Relaxed structures from a DFT study of these cases:
- Hf(NO3)4 adsorbed on amorphous MoO3 with 4.1 OH per nm² (a model of molybdenum's native oxide)
- the reaction O-H* + Hf(NO3)4 → O-Hf(NO3)3* + HNO3 on amorphous MoO3 with 4.1 OH per nm² (a model of molybdenum's native oxide)
- the reaction Hf(NO3)4 → Hf(NO3)3* + NO3* on amorphous MoO3 with 4.1 OH per nm² (a model of molybdenum's native oxide)

They can include metastable forms and reference structures, such as a clean host or a free molecule. Learned potentials proposed many of the starting structures, and made any amorphous part.

A slab (H6HfMo24N4O87), relaxed in r2SCAN+rVV10 with the first 43 atoms held:
122
Lattice="13 0 0 -6.5 11.2583 0 0 0 35" pbc="T T F"
O -2.15 4.494 6
O -0.95 9.185 7.229
O 8.567 1.091 7.396
Mo -2.117 4.834 7.626
O -1.539 6.527 7.747
O 6.435 5.624 7.984
O 9.152 5.327 8.115
O -0.499 4.086 8.322
O 10.257 3.019 8.43
O 5.812 8.746 8.506
O 2.169 2.164 8.592
O 3.189 4.625 8.637
Mo -1.074 8.255 8.609
O 0.763 7.199 8.722
Mo 8.962 1.84 8.828
O 2.924 8.847 8.979
O 7.749 3.328 9.081
Mo 7.602 5.463 9.164
O -2.623 8.65 9.317
O 4.824 2.537 9.488
Mo 2.947 3.269 9.6
O 0.022 9.267 9.84
O 9.829 0.616 9.915
O -0.38 1.605 9.937
O 7.693 7.056 9.885
Mo 1.635 8.255 9.87
Mo -0.29 3.282 9.985
O -5.095 9.765 10.029
O 7.378 1.193 10.089
Mo 6.277 8.704 10.109
O -2.503 11.09 10.23
Mo 6.331 2.698 10.397
O 1.331 3.843 10.587
O 6.424 4.612 10.554
O -1.199 6.78 10.633
O 5.244 7.024 10.683
O 5.21 9.742 10.908
Mo -3.538 9.984 10.949
O 9.081 5.018 10.977
O -1.529 3.874 11.064
O 2.178 7.141 11.236
O 3.85 4.557 11.278
O 2.118 9.838 11.312
O 3.016 2.071 11.468
Mo 8.999 0.259 11.628
O 9.071 2.448 11.706
Mo 4.913 5.76 11.889
O -2.674 8.596 11.963
O 5.979 2.461 12.053
Mo 9.665 4.039 12.277
Mo -1.491 7.247 12.275
O 7.014 8.153 12.328
O -4.133 10.892 12.316
O 10.286 0.209 12.693
O 0.239 7.759 12.723
O 7.505 0.502 12.841
O -2.157 5.775 12.924
O 0.769 2.001 12.953
Mo 2.705 1.662 13.138
O 6.069 5.124 13.119
O 3.867 6.696 13.062
Mo 1.922 6.977 13.155
O 11.108 3.155 13.5
O 1.426 5.428 13.513
O 4.528 0.813 13.552
O 8.589 4.405 13.596
Mo 6.236 1.161 13.984
O 3.152 3.05 13.969
Mo 7.276 8.325 14.031
Mo -0.514 2.31 14.228
O -4.1 8.81 14.224
O -1.644 7.96 14.451
O 6.557 2.844 14.622
O 2.018 0.542 14.734
O 2.114 7.872 14.713
O 6.124 9.542 14.728
O 7.129 6.719 14.848
O 11.956 0.797 14.99
Mo 6.772 4.726 14.955
H 2.56 8.728 15.013
O 6.512 0.224 15.346
O 0.206 3.3 15.398
O 3.426 9.957 15.424
O 5.369 4.919 15.826
Mo -2.461 8.424 15.931
O -2.438 10.324 15.888
H -0.613 4.711 16.082
H 8.557 6.832 16.137
Mo 4.956 10.386 16.051
O 8.05 4.608 16.207
O -1.348 5.338 16.238
O -3.487 6.705 16.23
Mo 2.422 0.009 16.394
O 10.276 2.97 16.393
O -4.344 9.119 16.732
Mo 10.014 4.63 16.773
O 0.733 0.016 17.125
O 3.129 1.375 17.065
H 10.844 1.409 17.107
O -1.362 8.195 17.17
O 5.284 9.323 17.329
H -1.408 10.856 17.278
O 11.079 0.507 17.431
H -4.625 8.913 17.639
O -1.018 11.14 18.143
O -0.253 2.388 18.235
O 9.947 4.707 18.441
O -3.093 10.543 18.673
O 1.42 3.671 18.814
Hf 12.684 0.245 18.921
N 0.842 2.639 18.856
N -2 10.96 19.076
O 7.284 9.627 19.202
O 1.244 1.612 19.552
O 4.518 10.392 19.821
O 11.248 1.231 20.247
O -1.704 11.212 20.196
N 10.555 0.158 20.465
N -5.519 9.759 20.492
O -6.053 10.826 20.941
O -4.911 8.971 21.134
O 9.601 0.119 21.166

A slab (H6HfMo24N4O87), relaxed in r2SCAN+rVV10 with the first 43 atoms held:
122
Lattice="13 0 0 -6.5 11.2583 0 0 0 35" pbc="T T F"
O -2.15 4.494 6
O -0.95 9.185 7.228
O 8.567 1.091 7.396
Mo -2.117 4.834 7.626
O -1.539 6.527 7.747
O 6.435 5.624 7.984
O 9.152 5.327 8.115
O -0.499 4.086 8.322
O 10.257 3.019 8.43
O 5.812 8.746 8.506
O 2.169 2.164 8.592
O 3.189 4.625 8.637
Mo -1.074 8.255 8.609
O 0.763 7.199 8.722
Mo 8.962 1.84 8.828
O 2.924 8.847 8.979
O 7.749 3.328 9.081
Mo 7.602 5.463 9.164
O -2.623 8.65 9.317
O 4.824 2.537 9.488
Mo 2.947 3.269 9.6
O 0.022 9.267 9.84
O 9.829 0.616 9.915
O -0.38 1.605 9.936
O 7.693 7.056 9.885
Mo 1.635 8.255 9.87
Mo -0.29 3.282 9.985
O -5.095 9.765 10.029
O 7.378 1.193 10.089
Mo 6.277 8.704 10.109
O -2.503 11.09 10.23
Mo 6.331 2.698 10.397
O 1.331 3.843 10.587
O 6.424 4.612 10.554
O -1.199 6.78 10.633
O 5.244 7.024 10.683
O 5.21 9.742 10.908
Mo -3.538 9.984 10.949
O 9.081 5.018 10.977
O -1.529 3.874 11.064
O 2.178 7.141 11.236
O 3.85 4.557 11.278
O 2.118 9.838 11.312
O 3.044 2.056 11.457
Mo 9.035 0.244 11.625
O 9.106 2.45 11.686
Mo 4.906 5.762 11.888
O -2.716 8.584 11.977
O 5.98 2.449 12.057
Mo 9.695 4.035 12.26
Mo -1.514 7.231 12.26
O -4.077 10.902 12.347
O 7.065 8.33 12.393
O 10.329 0.185 12.674
O 7.552 0.522 12.839
O 0.145 7.745 12.765
O -2.148 5.738 12.938
O 0.864 2.059 13.025
Mo 2.764 1.707 13.145
O 6.102 5.082 13.101
O 3.927 6.679 13.072
Mo 1.974 7.162 13.216
O 11.095 3.113 13.504
O 4.58 0.736 13.602
O 8.577 4.379 13.576
O 3.344 3.102 13.88
Mo 6.301 1.159 13.99
O 1.523 5.763 14.035
Mo 7.054 8.386 14.134
Mo -0.505 2.303 14.257
O 2.256 8.442 14.303
O -1.907 7.995 14.456
O 6.625 2.842 14.632
Mo 6.889 4.734 14.834
O 7.221 6.673 14.769
O -4.519 9.159 14.76
O 5.658 9.232 14.785
O 2.188 0.768 14.901
O 12.01 0.776 14.946
H -2.237 10.717 14.906
H 2.883 9.636 15.106
O 6.594 0.201 15.327
O 0.096 3.297 15.499
O 3.359 10.426 15.49
O 5.487 4.894 15.825
O -2.445 10.377 15.8
H -0.696 4.751 15.978
O 8.156 4.618 16.112
Mo -2.436 8.378 16.055
O -1.424 5.373 16.217
H 8.504 6.89 16.201
Mo 4.921 10.512 16.409
Mo -4.339 11.077 16.432
O 3.62 6.537 16.46
O -3.559 6.82 16.461
O 10.316 2.967 16.586
O -6.073 10.713 16.664
Mo 9.999 4.632 16.858
O -1.117 8.144 17.036
H 10.764 1.538 17.207
O 2.169 8.01 17.187
N 3 7.187 17.393
O 4.868 9.202 17.447
O -3.811 9.317 17.36
O 11.024 0.628 17.529
O 4.971 2.991 17.478
O 6.326 6.772 17.481
O 2.53 0.93 17.62
O 2.709 4.326 17.791
O 6.885 2.002 17.855
N 6.181 2.962 17.902
Hf 4.726 5.225 17.871
H -4.462 8.826 17.897
O 6.567 4.103 18.372
O 9.92 4.827 18.517
O 3.388 6.839 18.568
N 6.543 7.021 18.728
N 2.74 3.951 19.026
O 7.366 7.823 19.089
O 5.818 6.343 19.515
O 1.859 3.373 19.567
O 3.848 4.289 19.617
